Relaxed surfaces of Ba2MnTiO6 (R-3m)

Miller indices refer to the conventional cell with roughly a = 5.8 Å, c = 28.2 Å. A slab's termination, or an adsorbate's site, needn't be the most stable one. Unless it was free, the lattice is the bulk crystal's, which may come from another functional.

A (01-12) slab (16 Ba, 8 Mn, 48 O and 8 Ti atoms), relaxed in r2SCAN+U with the first 28 atoms held:
80
Lattice="5.6936 9.8532 0 -5.6936 9.8532 0 0 0 24.4243" pbc="T T F"
Ba 0 0.114 9.082
Ba 0 9.967 9.082
O 0 7.051 9.754
O 0 16.905 9.754
Ba -2.847 7.288 9.877
Ba 2.847 7.288 9.877
Ba 0 4.193 10.526
Ba 0 14.047 10.526
O -2.847 14.283 10.649
O 2.847 14.283 10.649
Ba -2.847 11.368 11.321
Ba 2.847 11.368 11.321
O -4.426 8.949 11.432
O -1.268 8.949 11.432
O 1.268 8.949 11.432
O 4.426 8.949 11.432
O 0 1.62 11.549
O 0 11.473 11.549
Ti 0 7.4 11.661
Ti 0 17.254 11.661
O -1.455 6.21 12.131
O 1.455 6.21 12.131
O -1.455 16.064 12.131
O 1.455 16.064 12.131
Mn 0 9.845 12.526
Mn -2.847 14.772 12.526
Mn 2.847 14.772 12.526
Mn 0 19.698 12.526
Ba 0 2.971 6.731
Ba 0 12.825 6.732
O -4.094 10.546 6.831
O -1.599 10.546 6.832
O 1.599 10.546 6.832
O 4.094 10.546 6.832
O -2.847 13.135 6.88
O 2.846 13.135 6.88
Ti -2.848 9.091 7.224
Ti 2.847 9.09 7.225
O -4.323 7.854 7.554
O -1.37 7.853 7.554
O 1.37 7.853 7.554
O 4.323 7.854 7.554
Mn -2.846 11.545 7.823
Mn 2.847 11.545 7.823
Mn 0 6.659 8.021
Mn 0 16.511 8.022
O -1.339 5.296 8.243
O 1.339 5.296 8.243
O -1.339 15.15 8.243
O 1.338 15.15 8.243
Ti -2.847 14.032 8.613
Ti 2.847 14.032 8.613
O -2.847 9.834 8.925
O 2.847 9.834 8.925
O -4.135 12.411 8.914
O -1.559 12.41 8.914
O 1.559 12.41 8.914
O 4.134 12.411 8.914
O -1.469 3.623 12.925
O 1.469 3.623 12.925
O -1.469 13.476 12.925
O 1.469 13.476 12.925
Ti 0.001 2.388 13.48
O 0 8.152 13.494
Ti 0 12.241 13.48
O 0 18.005 13.494
Ba -2.847 8.295 13.575
Ba 2.847 8.296 13.576
O -4.393 10.734 13.629
O -1.3 10.734 13.628
O 1.301 10.733 13.628
O 4.393 10.734 13.629
O -2.847 5.459 14.345
O 2.847 5.459 14.345
Ba 0 5.524 14.375
Ba 0 15.378 14.375
Ba -2.846 12.574 15.013
Ba 2.847 12.574 15.013
O 0 3.003 15.197
O 0.001 12.856 15.197

A (01-12) slab (16 Ba, 8 Mn, 48 O and 8 Ti atoms), relaxed in r2SCAN+U with the first 32 atoms held:
80
Lattice="5.6936 9.8532 0 -5.6936 9.8532 0 0 0 24.4243" pbc="T T F"
Ba 0 2.971 6.729
Ba 0 12.825 6.729
O -4.094 10.546 6.829
O -1.599 10.546 6.83
O 1.599 10.546 6.83
O 4.094 10.546 6.83
O -2.847 13.135 6.878
O 2.846 13.135 6.878
Ti -2.848 9.091 7.222
Ti 2.847 9.09 7.222
O -4.323 7.854 7.552
O -1.37 7.853 7.551
O 1.37 7.853 7.551
O 4.323 7.854 7.552
Mn -2.846 11.545 7.821
Mn 2.847 11.545 7.821
Mn 0 6.659 8.019
Mn 0 16.511 8.02
O -1.339 5.296 8.241
O 1.339 5.296 8.241
O -1.339 15.15 8.24
O 1.338 15.15 8.241
Ti -2.847 14.032 8.61
Ti 2.847 14.032 8.611
O -2.847 9.834 8.923
O 2.847 9.834 8.923
O -4.135 12.411 8.912
O -1.559 12.41 8.912
O 1.559 12.41 8.912
O 4.134 12.411 8.912
Ba 0 0.114 9.08
Ba 0 9.967 9.08
O 0 7.089 9.783
O 0 16.942 9.783
Ba -2.847 7.213 9.868
Ba 2.847 7.213 9.868
Ba 0 4.159 10.488
Ba 0 14.012 10.488
O -2.847 14.325 10.563
O 2.847 14.325 10.563
Ba -2.847 11.454 11.261
Ba 2.847 11.454 11.261
O -4.418 8.949 11.527
O -1.275 8.949 11.527
O 1.275 8.949 11.527
O 4.418 8.949 11.527
O 0 1.549 11.557
O 0 11.402 11.557
Ti 0 7.427 11.738
Ti 0 17.28 11.738
O -1.44 6.229 12.136
O 1.44 6.229 12.136
O -1.44 16.083 12.136
O 1.44 16.083 12.136
Mn -2.847 4.944 12.526
Mn 2.847 4.944 12.526
Mn 0 0.015 12.612
Mn 0 9.868 12.612
O -1.471 3.635 12.885
O 1.472 3.635 12.885
O -1.471 13.488 12.886
O 1.471 13.488 12.885
Ti 0.001 2.425 13.478
Ti 0 12.278 13.478
O 0 8.155 13.586
Ba -2.847 8.347 13.601
Ba 2.847 8.347 13.602
O 0 18.008 13.586
O -4.391 10.781 13.677
O -1.302 10.78 13.677
O 1.302 10.78 13.677
O 4.391 10.78 13.677
O -2.847 5.447 14.328
O 2.847 5.447 14.328
Ba 0 5.548 14.389
Ba 0 15.402 14.389
Ba -2.846 12.573 15.003
Ba 2.847 12.573 15.003
O 0 3.055 15.185
O 0.001 12.907 15.185

A (01-12) slab with H2O added as an adsorbate (16 Ba, 2 H, 8 Mn, 49 O and 8 Ti atoms), relaxed in r2SCAN+U with the first 22 atoms held:
83
Lattice="5.6936 9.8532 0 -5.6936 9.8532 0 0 0 24.4243" pbc="T T F"
O 0 3.003 6.73
O 0.001 12.856 6.729
Ba -2.846 12.574 6.913
Ba 2.847 12.574 6.913
O -2.847 5.459 7.582
Ba 0 5.524 7.552
O 2.847 5.459 7.582
Ba 0 15.378 7.551
O -4.393 10.734 8.298
O -1.3 10.734 8.298
O 1.301 10.733 8.298
O 4.393 10.734 8.298
Ti 0.001 2.388 8.446
O 0 8.152 8.432
Ba -2.847 8.295 8.352
Ba 2.847 8.296 8.351
Ti 0 12.241 8.447
O 0 18.005 8.432
O -1.469 3.623 9.002
O 1.469 3.623 9.002
O -1.469 13.476 9.001
O 1.469 13.476 9.001
Mn 0.001 0 9.38
Mn 2.845 4.923 9.399
Mn 0.001 9.837 9.373
Mn 2.842 14.774 9.393
O -1.441 6.188 9.83
O 1.449 6.195 9.823
O -1.446 16.057 9.811
O 1.439 16.057 9.801
Ti -0.007 17.261 10.219
Ti 0.006 7.398 10.286
O 0.001 1.552 10.405
O 0.002 11.403 10.405
O -4.415 8.931 10.462
O -1.278 8.929 10.465
O 1.288 8.931 10.467
O 4.415 8.93 10.462
Ba -2.824 11.412 10.683
Ba 2.838 11.402 10.679
O 2.793 14.24 11.348
Ba 0.01 4.111 11.426
Ba -0.027 13.954 11.43
O -2.826 14.256 11.363
Ba -2.839 7.192 12.046
Ba 2.838 7.172 12.095
O 0.029 7.103 12.19
O -0.013 16.916 12.157
Ba 0.053 0.123 12.897
Ba 0.011 9.89 12.941
O -2.829 9.796 13.032
O 4.118 12.389 13.047
O 2.899 9.771 13.08
O 1.552 12.343 13.065
O -4.116 12.361 13.056
O -1.538 12.36 13.062
Ti -2.846 13.978 13.339
Ti 2.805 13.981 13.287
O -1.401 5.271 13.532
O 1.331 5.218 13.627
O -1.352 15.137 13.708
O 1.306 15.099 13.68
Mn 0.015 16.471 13.884
Mn -0.105 6.484 14.01
Mn -2.83 11.495 14.162
Mn 2.851 11.55 14.17
O -4.309 7.798 14.372
O -1.39 7.793 14.411
O 4.376 7.833 14.451
O 1.48 7.705 14.619
Ti -2.853 9.032 14.719
Ti 3.051 9.146 14.786
O -4.071 10.483 15.139
O -1.577 10.491 15.133
O -2.828 13.088 15.097
O 2.83 13.125 15.083
O 1.652 10.508 15.159
O 4.172 10.575 15.164
Ba 0.036 3.13 15.269
H 1.627 7.045 15.313
Ba -0.014 12.776 15.262
O -0.049 5.846 15.792
H -0.74 6.351 16.235

A (01-12) slab with H2O added as an adsorbate (16 Ba, 2 H, 8 Mn, 49 O and 8 Ti atoms), relaxed in r2SCAN+U with the first 22 atoms held:
83
Lattice="5.6936 9.8532 0 -5.6936 9.8532 0 0 0 24.4243" pbc="T T F"
O 0 3.003 6.73
O 0.001 12.856 6.729
Ba -2.846 12.574 6.913
Ba 2.847 12.574 6.913
O -2.847 5.459 7.582
Ba 0 5.524 7.552
O 2.847 5.459 7.582
Ba 0 15.378 7.551
O -4.393 10.734 8.298
O -1.3 10.734 8.298
O 1.301 10.733 8.298
O 4.393 10.734 8.298
Ti 0.001 2.388 8.446
O 0 8.152 8.432
Ba -2.847 8.295 8.352
Ba 2.847 8.296 8.351
Ti 0 12.241 8.447
O 0 18.005 8.432
O -1.469 3.623 9.002
O 1.469 3.623 9.002
O -1.469 13.476 9.001
O 1.469 13.476 9.001
Mn 0 9.854 9.382
Mn -2.848 14.775 9.398
Mn 2.848 14.775 9.398
Mn 0 19.701 9.38
O -1.444 6.202 9.801
O 1.444 6.202 9.801
O -1.442 16.05 9.812
O 1.443 16.05 9.812
Ti 0 7.407 10.218
Ti -0.001 17.256 10.24
O 0 1.551 10.405
O 0 11.406 10.404
O -4.413 8.927 10.463
O -1.279 8.927 10.462
O 1.279 8.927 10.462
O 4.413 8.927 10.463
Ba -2.852 11.415 10.694
Ba 2.852 11.415 10.694
Ba 0 4.107 11.445
Ba 0 13.962 11.442
O -2.863 14.268 11.371
O 2.864 14.268 11.371
O -0.001 7.042 12.147
Ba -2.853 7.177 12.065
Ba 2.852 7.176 12.065
O -0.001 16.925 12.172
Ba -0.001 0.053 12.94
Ba -0.001 9.946 12.926
O -2.846 9.806 13.035
O 2.844 9.806 13.035
O -4.14 12.375 13.068
O -1.563 12.379 13.063
O 1.562 12.38 13.063
O 4.14 12.374 13.068
Ti -2.859 13.992 13.346
Ti 2.859 13.993 13.346
O -1.332 5.268 13.711
O 1.332 5.268 13.71
O -1.343 15.111 13.652
O 1.345 15.113 13.651
Mn 0 6.63 13.885
Mn 0 16.429 13.927
Mn -2.846 11.514 14.169
Mn 2.845 11.514 14.169
O -4.295 7.81 14.435
O -1.362 7.825 14.379
O 1.36 7.825 14.38
O 4.294 7.809 14.435
Ti -2.82 9.052 14.714
Ti 2.818 9.053 14.715
O -4.088 10.508 15.146
O -1.593 10.516 15.14
O 1.592 10.516 15.139
O 4.087 10.509 15.146
O -2.848 13.105 15.104
O 2.847 13.105 15.104
Ba -0.001 12.889 15.246
Ba 0 2.936 15.252
O -0.001 16.063 16.001
H -0.772 16.666 16.046
H 0.769 16.667 16.048

A (01-12) slab with H2O added as an adsorbate (16 Ba, 2 H, 8 Mn, 49 O and 8 Ti atoms), relaxed in r2SCAN+U with the first 32 atoms held:
83
Lattice="5.6936 9.8532 0 -5.6936 9.8532 0 0 0 24.4243" pbc="T T F"
Ba 0 2.971 6.729
Ba 0 12.825 6.729
O -4.094 10.546 6.829
O -1.599 10.546 6.83
O 1.599 10.546 6.83
O 4.094 10.546 6.83
O -2.847 13.135 6.878
O 2.846 13.135 6.878
Ti -2.848 9.091 7.222
Ti 2.847 9.09 7.222
O -4.323 7.854 7.552
O -1.37 7.853 7.551
O 1.37 7.853 7.551
O 4.323 7.854 7.552
Mn -2.846 11.545 7.821
Mn 2.847 11.545 7.821
Mn 0 6.659 8.019
Mn 0 16.511 8.02
O -1.339 5.296 8.241
O 1.339 5.296 8.241
O -1.339 15.15 8.24
O 1.338 15.15 8.241
Ti -2.847 14.032 8.61
Ti 2.847 14.032 8.611
O -2.847 9.834 8.923
O 2.847 9.834 8.923
O -4.135 12.411 8.912
O -1.559 12.41 8.912
O 1.559 12.41 8.912
O 4.134 12.411 8.912
Ba 0 0.114 9.08
Ba 0 9.967 9.08
O 0.004 7.087 9.78
O 0.01 16.945 9.772
Ba -2.836 7.215 9.871
Ba 2.84 7.237 9.872
Ba -0.017 4.163 10.5
Ba 0.018 14.006 10.5
O -2.867 14.29 10.631
O 2.839 14.324 10.559
Ba -2.847 11.436 11.283
Ba 2.836 11.461 11.26
O 0.022 1.559 11.536
O -1.278 8.943 11.527
O 4.43 8.948 11.495
O -4.405 8.952 11.514
O 1.27 8.956 11.521
O -0.021 11.406 11.554
Ti 0.004 17.276 11.728
Ti 0.003 7.408 11.771
O -1.435 6.217 12.133
O 1.454 6.225 12.12
O -1.421 16.055 12.068
O 1.452 16.089 12.137
Mn -2.843 4.934 12.524
Mn -2.836 14.795 12.468
Mn 0.006 0.017 12.585
Mn -0.006 9.869 12.601
O -1.488 3.621 12.85
O -1.5 13.507 12.928
O 1.456 13.495 12.89
O 1.484 3.711 13.021
Ti -0.029 2.421 13.474
Ti -0.041 12.275 13.502
O 0 8.144 13.584
Ba -2.843 8.339 13.593
Ba 2.853 8.424 13.602
O 4.372 10.766 13.622
O -0.004 18.007 13.562
O -4.405 10.78 13.67
O -1.312 10.77 13.676
O 1.286 10.789 13.672
O -2.828 5.439 14.33
O 3.013 5.755 14.294
Ba 0.077 15.407 14.398
Ba -0.034 5.526 14.525
Ba 2.829 12.544 15.012
Ba -2.91 12.484 15.143
O -0.16 2.966 15.167
H 2.637 5.399 15.166
O -0.013 12.899 15.196
O 1.95 4.833 16.43
H 2.267 5.306 17.202

A (01-12) slab with H2O added as an adsorbate (16 Ba, 2 H, 8 Mn, 49 O and 8 Ti atoms), relaxed in r2SCAN+U with the first 32 atoms held:
83
Lattice="5.6936 9.8532 0 -5.6936 9.8532 0 0 0 24.4243" pbc="T T F"
Ba 0 2.971 6.729
Ba 0 12.825 6.729
O -4.094 10.546 6.829
O -1.599 10.546 6.83
O 1.599 10.546 6.83
O 4.094 10.546 6.83
O -2.847 13.135 6.878
O 2.846 13.135 6.878
Ti -2.848 9.091 7.222
Ti 2.847 9.09 7.222
O -4.323 7.854 7.552
O -1.37 7.853 7.551
O 1.37 7.853 7.551
O 4.323 7.854 7.552
Mn -2.846 11.545 7.821
Mn 2.847 11.545 7.821
Mn 0 6.659 8.019
Mn 0 16.511 8.02
O -1.339 5.296 8.241
O 1.339 5.296 8.241
O -1.339 15.15 8.24
O 1.338 15.15 8.241
Ti -2.847 14.032 8.61
Ti 2.847 14.032 8.611
O -2.847 9.834 8.923
O 2.847 9.834 8.923
O -4.135 12.411 8.912
O -1.559 12.41 8.912
O 1.559 12.41 8.912
O 4.134 12.411 8.912
Ba 0 0.114 9.08
Ba 0 9.967 9.08
O 0 7.088 9.783
O -0.001 16.943 9.784
Ba -2.846 7.212 9.869
Ba 2.845 7.217 9.873
Ba -0.003 4.165 10.479
Ba 0.002 14.012 10.484
O -2.847 14.33 10.562
O 2.848 14.324 10.565
Ba 2.842 11.447 11.269
Ba -2.839 11.453 11.256
O -1.277 8.948 11.525
O 1.274 8.948 11.528
O 4.425 8.946 11.536
O -4.412 8.956 11.519
O -0.006 11.402 11.546
O -0.009 1.55 11.562
Ti 0.001 7.427 11.74
Ti -0.004 17.278 11.74
O -1.437 6.224 12.139
O 1.438 6.228 12.14
O -1.438 16.08 12.142
O 1.443 16.084 12.136
Mn -2.849 4.942 12.531
Mn 2.851 4.943 12.522
Mn -5.672 9.863 12.603
Mn -0.001 9.871 12.607
O -1.471 3.627 12.896
O 1.467 3.635 12.874
O -1.476 13.487 12.876
O 1.467 13.496 12.885
Ti 0.02 2.457 13.46
Ti 0.007 12.281 13.47
O -0.004 8.155 13.586
Ba -2.839 8.345 13.601
O 0.02 18.014 13.585
Ba 2.825 8.314 13.655
O -4.386 10.783 13.674
O -1.301 10.785 13.671
O 1.302 10.795 13.658
O 4.407 10.765 13.687
O 2.843 5.435 14.324
O -2.848 5.458 14.329
Ba -0.011 5.555 14.399
Ba 0.001 15.408 14.394
H 4.286 10.248 15.033
Ba -2.831 12.571 15.005
Ba 2.818 12.566 15.064
O 0.017 3.04 15.179
O -0.005 12.913 15.178
O 3.883 9.926 15.954
H 4.645 9.827 16.528

A (01-12) slab with H2O added as an adsorbate (16 Ba, 2 H, 8 Mn, 49 O and 8 Ti atoms), relaxed in r2SCAN+U with the first 32 atoms held:
83
Lattice="5.6936 9.8532 0 -5.6936 9.8532 0 0 0 24.4243" pbc="T T F"
Ba 0 2.971 6.729
Ba 0 12.825 6.729
O -4.094 10.546 6.829
O -1.599 10.546 6.83
O 1.599 10.546 6.83
O 4.094 10.546 6.83
O -2.847 13.135 6.878
O 2.846 13.135 6.878
Ti -2.848 9.091 7.222
Ti 2.847 9.09 7.222
O -4.323 7.854 7.552
O -1.37 7.853 7.551
O 1.37 7.853 7.551
O 4.323 7.854 7.552
Mn -2.846 11.545 7.821
Mn 2.847 11.545 7.821
Mn 0 6.659 8.019
Mn 0 16.511 8.02
O -1.339 5.296 8.241
O 1.339 5.296 8.241
O -1.339 15.15 8.24
O 1.338 15.15 8.241
Ti -2.847 14.032 8.61
Ti 2.847 14.032 8.611
O -2.847 9.834 8.923
O 2.847 9.834 8.923
O -4.135 12.411 8.912
O -1.559 12.41 8.912
O 1.559 12.41 8.912
O 4.134 12.411 8.912
Ba 0 0.114 9.08
Ba 0 9.967 9.08
O 0.018 7.06 9.791
O -0.004 16.937 9.784
Ba -2.848 7.215 9.876
Ba 2.847 7.241 9.895
Ba -0.019 4.16 10.493
Ba 0.02 14.017 10.484
O -2.865 14.343 10.608
O 2.847 14.326 10.562
Ba -2.854 11.423 11.257
Ba 2.85 11.441 11.257
O -0.002 1.546 11.548
O -4.422 8.949 11.527
O -1.279 8.942 11.483
O 1.271 8.938 11.515
O 4.419 8.942 11.525
O 0.001 11.398 11.517
Ti 0.011 7.409 11.763
Ti -0.02 17.282 11.76
O -1.433 6.215 12.136
O -1.434 16.05 12.148
O 1.451 16.087 12.14
O 1.474 6.227 12.233
Mn -2.84 4.939 12.519
Mn -2.832 14.748 12.462
Mn -0.007 0.019 12.611
Mn -0.017 9.865 12.566
O -1.476 13.449 12.82
O -1.481 3.62 12.869
O 1.486 3.624 12.874
O 1.468 13.49 12.876
Ti -0.002 12.274 13.446
Ti 0.001 2.452 13.468
O -0.05 8.172 13.541
Ba -2.85 8.349 13.584
O -1.315 10.771 13.635
O 1.292 10.784 13.642
O -0.003 18.004 13.587
Ba 2.788 8.458 13.729
O -4.398 10.774 13.672
O 4.388 10.791 13.672
O -2.838 5.436 14.331
O -2.655 15.073 14.432
Ba 0.083 15.396 14.407
Ba -0.067 5.612 14.516
H 2.597 5.931 14.991
Ba -2.837 12.452 15.017
Ba 2.848 12.545 14.997
O -0.006 3.055 15.173
O -0.013 12.887 15.152
O 1.855 7.027 15.858
H 2.137 6.978 16.773

A (01-12) slab with H2O added as an adsorbate (16 Ba, 2 H, 8 Mn, 49 O and 8 Ti atoms), relaxed in r2SCAN+U with the first 22 atoms held:
83
Lattice="5.6936 9.8532 0 -5.6936 9.8532 0 0 0 24.4243" pbc="T T F"
O 0 3.003 6.73
O 0.001 12.856 6.729
Ba -2.846 12.574 6.913
Ba 2.847 12.574 6.913
O -2.847 5.459 7.582
Ba 0 5.524 7.552
O 2.847 5.459 7.582
Ba 0 15.378 7.551
O -4.393 10.734 8.298
O -1.3 10.734 8.298
O 1.301 10.733 8.298
O 4.393 10.734 8.298
Ti 0.001 2.388 8.446
O 0 8.152 8.432
Ba -2.847 8.295 8.352
Ba 2.847 8.296 8.351
Ti 0 12.241 8.447
O 0 18.005 8.432
O -1.469 3.623 9.002
O 1.469 3.623 9.002
O -1.469 13.476 9.001
O 1.469 13.476 9.001
Mn 0.001 0 9.38
Mn 2.844 4.923 9.398
Mn 0.001 9.834 9.37
Mn 2.843 14.773 9.394
O -1.442 6.186 9.832
O 1.45 6.196 9.82
O -1.443 16.056 9.809
O 1.441 16.057 9.803
Ti -0.003 17.26 10.219
Ti 0.003 7.395 10.296
O 0.001 1.553 10.405
O 0.001 11.403 10.404
O -4.415 8.932 10.463
O -1.279 8.928 10.465
O 1.288 8.932 10.466
O 4.416 8.93 10.462
Ba -2.826 11.412 10.683
Ba 2.838 11.403 10.676
O 2.792 14.238 11.349
Ba 0.009 4.114 11.432
Ba -0.027 13.954 11.43
O -2.83 14.26 11.368
Ba -2.836 7.19 12.05
Ba 2.841 7.186 12.069
O 0.029 7.099 12.188
O -0.012 16.917 12.157
Ba 0.052 0.124 12.898
Ba 0.01 9.891 12.927
O -2.83 9.795 13.033
O 4.119 12.388 13.049
O 2.912 9.78 13.076
O 1.551 12.337 13.058
O -4.119 12.362 13.059
O -1.54 12.363 13.061
Ti -2.845 13.979 13.342
Ti 2.803 13.983 13.292
O -1.406 5.276 13.527
O 1.337 5.221 13.655
O -1.356 15.142 13.715
O 1.301 15.098 13.683
Mn 0.012 16.471 13.885
Mn -0.11 6.484 14.041
Mn -2.83 11.497 14.163
Mn 2.851 11.541 14.157
O -4.306 7.799 14.374
O -1.375 7.803 14.422
O 4.368 7.827 14.453
O 1.531 7.663 14.612
Ti -2.854 9.035 14.721
Ti 3.042 9.144 14.79
H 1.967 6.862 14.942
O -4.068 10.483 15.144
O -1.574 10.495 15.129
O 1.643 10.48 15.143
O -2.824 13.087 15.1
O 2.82 13.117 15.079
O 4.166 10.574 15.167
Ba 0.028 3.119 15.281
Ba -0.012 12.77 15.261
O -0.11 5.809 15.796
H -0.771 6.344 16.249

A (01-12) slab (16 Ba, 8 Mn, 48 O and 8 Ti atoms), relaxed in r2SCAN+U with the first 22 atoms held:
80
Lattice="5.6936 9.8532 0 -5.6936 9.8532 0 0 0 24.4243" pbc="T T F"
O 0 3.003 6.73
O 0.001 12.856 6.729
Ba -2.846 12.574 6.913
Ba 2.847 12.574 6.913
O -2.847 5.459 7.582
Ba 0 5.524 7.552
O 2.847 5.459 7.582
Ba 0 15.378 7.551
O -4.393 10.734 8.298
O -1.3 10.734 8.298
O 1.301 10.733 8.298
O 4.393 10.734 8.298
Ti 0.001 2.388 8.446
O 0 8.152 8.432
Ba -2.847 8.295 8.352
Ba 2.847 8.296 8.351
Ti 0 12.241 8.447
O 0 18.005 8.432
O -1.469 3.623 9.002
O 1.469 3.623 9.002
O -1.469 13.476 9.001
O 1.469 13.476 9.001
Mn -2.844 4.92 9.388
Mn 2.844 4.924 9.392
Mn 0.002 9.831 9.369
Mn 5.692 9.852 9.385
O -1.46 6.18 9.798
O 1.458 6.188 9.789
O 1.445 16.047 9.812
O -1.44 16.052 9.806
Ti 0.001 17.25 10.22
Ti -0.001 7.38 10.269
O -0.003 1.55 10.411
O 0.003 11.407 10.407
O -4.421 8.926 10.476
O -1.287 8.938 10.459
O 1.294 8.938 10.458
O 4.416 8.924 10.475
Ba -2.831 11.42 10.685
Ba 2.831 11.401 10.693
O 2.84 14.229 11.433
O -2.843 14.281 11.401
Ba 0.004 4.126 11.463
Ba -0.004 13.941 11.454
Ba 2.813 7.149 12.046
O 0.003 7.062 12.069
Ba -2.812 7.161 12.064
O -0.004 16.872 12.153
Ba 0.031 0.058 12.89
Ba -0.027 9.871 12.879
O -2.843 9.791 13.039
O 2.843 9.78 13.134
O 1.534 12.268 13.132
O 4.136 12.293 13.125
O -4.135 12.367 13.065
O -1.549 12.354 13.071
Ti -2.851 13.992 13.377
Ti 2.855 13.994 13.397
O -1.319 15.099 13.745
O 1.322 15.085 13.74
O -1.362 5.196 13.765
O 1.354 5.219 13.769
Mn 0.024 16.458 13.889
Mn -0.015 6.57 14.077
Mn -2.848 11.487 14.16
Mn 2.842 11.492 14.197
O -4.335 7.808 14.366
O 4.347 7.813 14.403
O -1.429 7.815 14.461
O 1.403 7.826 14.501
Ti 2.862 8.903 14.75
Ti -2.838 9.022 14.729
O -4.121 10.514 15.13
O -1.595 10.497 15.139
O -2.837 13.072 15.118
O 2.829 13.075 15.124
Ba -0.054 12.85 15.249
Ba 0.056 2.996 15.259
O 1.773 10.479 15.407
O 3.963 10.498 15.384

A (01-12) slab with NH3 added as an adsorbate (16 Ba, 3 H, 8 Mn, 1 N, 48 O and 8 Ti atoms), relaxed in r2SCAN+U with the first 22 atoms held:
84
Lattice="5.6936 9.8532 0 -5.6936 9.8532 0 0 0 24.4243" pbc="T T F"
O 0 3.003 6.73
O 0.001 12.856 6.729
Ba -2.846 12.574 6.913
Ba 2.847 12.574 6.913
O -2.847 5.459 7.582
Ba 0 5.524 7.552
O 2.847 5.459 7.582
Ba 0 15.378 7.551
O -4.393 10.734 8.298
O -1.3 10.734 8.298
O 1.301 10.733 8.298
O 4.393 10.734 8.298
Ti 0.001 2.388 8.446
O 0 8.152 8.432
Ba -2.847 8.295 8.352
Ba 2.847 8.296 8.351
Ti 0 12.241 8.447
O 0 18.005 8.432
O -1.469 3.623 9.002
O 1.469 3.623 9.002
O -1.469 13.476 9.001
O 1.469 13.476 9.001
Mn 0 0.001 9.383
Mn 0 9.854 9.383
Mn -2.847 14.773 9.402
Mn 2.847 14.777 9.399
O -1.445 6.201 9.801
O 1.442 6.201 9.801
O -1.442 16.054 9.8
O 1.445 16.055 9.801
Ti 0 7.404 10.216
Ti -0.002 17.257 10.216
O -0.002 1.552 10.405
O 0.001 11.405 10.406
O -4.415 8.926 10.462
O -1.279 8.926 10.462
O 1.278 8.925 10.464
O 4.415 8.925 10.463
Ba -2.847 11.416 10.708
Ba 2.848 11.418 10.704
O -2.846 14.283 11.376
O 2.847 14.284 11.39
Ba 0.004 4.108 11.453
Ba -0.003 13.962 11.452
O -0.002 7.036 12.147
Ba -2.849 7.2 12.068
Ba 2.846 7.165 12.061
O -0.004 16.885 12.144
Ba 0.017 0.065 12.934
Ba -0.016 9.921 12.932
O 2.848 9.808 13.035
O -2.848 9.83 13.057
O -4.137 12.382 13.057
O -1.558 12.38 13.061
O 1.559 12.376 13.071
O 4.134 12.376 13.073
Ti -2.844 13.979 13.381
Ti 2.847 14.002 13.368
O -1.333 5.264 13.726
O 1.326 5.262 13.721
O -1.33 15.114 13.721
O 1.33 15.115 13.724
Mn 0.008 6.621 13.885
Mn -0.004 16.477 13.885
Mn -2.853 11.474 14.156
Mn 2.846 11.508 14.173
O -4.327 7.816 14.372
O -1.373 7.819 14.38
O 1.366 7.816 14.379
O 4.324 7.816 14.382
Ti 2.847 9.04 14.705
Ti -2.837 8.997 14.789
O -4.113 10.527 15.143
O 1.597 10.501 15.144
O -2.85 13.097 15.105
O 2.844 13.098 15.115
Ba 0.011 2.949 15.224
O -1.596 10.517 15.153
O 4.091 10.499 15.15
Ba -0.01 12.802 15.221
N -2.975 8.619 16.994
H -3.954 8.724 17.233
H -2.623 7.744 17.36
H -2.46 9.391 17.402

A (01-12) slab with NH3 added as an adsorbate (16 Ba, 3 H, 8 Mn, 1 N, 48 O and 8 Ti atoms), relaxed in r2SCAN+U with the first 32 atoms held:
84
Lattice="5.6936 9.8532 0 -5.6936 9.8532 0 0 0 24.4243" pbc="T T F"
Ba 0 2.971 6.729
Ba 0 12.825 6.729
O -4.094 10.546 6.829
O -1.599 10.546 6.83
O 1.599 10.546 6.83
O 4.094 10.546 6.83
O -2.847 13.135 6.878
O 2.846 13.135 6.878
Ti -2.848 9.091 7.222
Ti 2.847 9.09 7.222
O -4.323 7.854 7.552
O -1.37 7.853 7.551
O 1.37 7.853 7.551
O 4.323 7.854 7.552
Mn -2.846 11.545 7.821
Mn 2.847 11.545 7.821
Mn 0 6.659 8.019
Mn 0 16.511 8.02
O -1.339 5.296 8.241
O 1.339 5.296 8.241
O -1.339 15.15 8.24
O 1.338 15.15 8.241
Ti -2.847 14.032 8.61
Ti 2.847 14.032 8.611
O -2.847 9.834 8.923
O 2.847 9.834 8.923
O -4.135 12.411 8.912
O -1.559 12.41 8.912
O 1.559 12.41 8.912
O 4.134 12.411 8.912
Ba 0 0.114 9.08
Ba 0 9.967 9.08
O -0.001 7.091 9.784
O -0.001 16.94 9.783
Ba -2.849 7.213 9.867
Ba 2.846 7.211 9.87
Ba 0.001 4.161 10.484
Ba -0.001 14.018 10.48
O -2.844 14.322 10.565
O 2.847 14.33 10.56
Ba -2.849 11.457 11.263
Ba 2.849 11.453 11.259
O -0.001 1.549 11.548
O -4.419 8.948 11.525
O 1.276 8.947 11.532
O 4.417 8.948 11.524
O -1.274 8.95 11.532
O 0.006 11.407 11.561
Ti -0.004 7.428 11.739
Ti -0.003 17.279 11.739
O -1.441 6.232 12.139
O 1.439 6.231 12.139
O -1.439 16.079 12.139
O 1.439 16.083 12.138
Mn -2.848 4.945 12.523
Mn 2.843 4.942 12.536
Mn -0.002 0.017 12.608
Mn 0.004 9.868 12.618
O -1.472 3.636 12.877
O 1.466 3.638 12.879
O -1.466 13.489 12.905
O 1.469 13.489 12.873
Ti 0.003 2.431 13.467
Ti -0.002 12.291 13.455
O -0.004 8.162 13.599
Ba -2.861 8.343 13.603
Ba 2.85 8.348 13.602
O -0.002 18.01 13.585
O -4.392 10.781 13.667
O -1.291 10.782 13.677
O 1.302 10.777 13.681
O 4.391 10.783 13.668
O -2.851 5.443 14.324
O 2.842 5.457 14.328
Ba 0.006 5.548 14.391
Ba -0.01 15.402 14.395
Ba 2.854 12.572 14.997
Ba -2.871 12.509 15.054
O -0.004 3.051 15.176
O 0.05 12.896 15.192
H -0.85 9.985 15.962
H -0.456 11.473 16.375
N -1.052 10.686 16.671
H -0.71 10.34 17.56
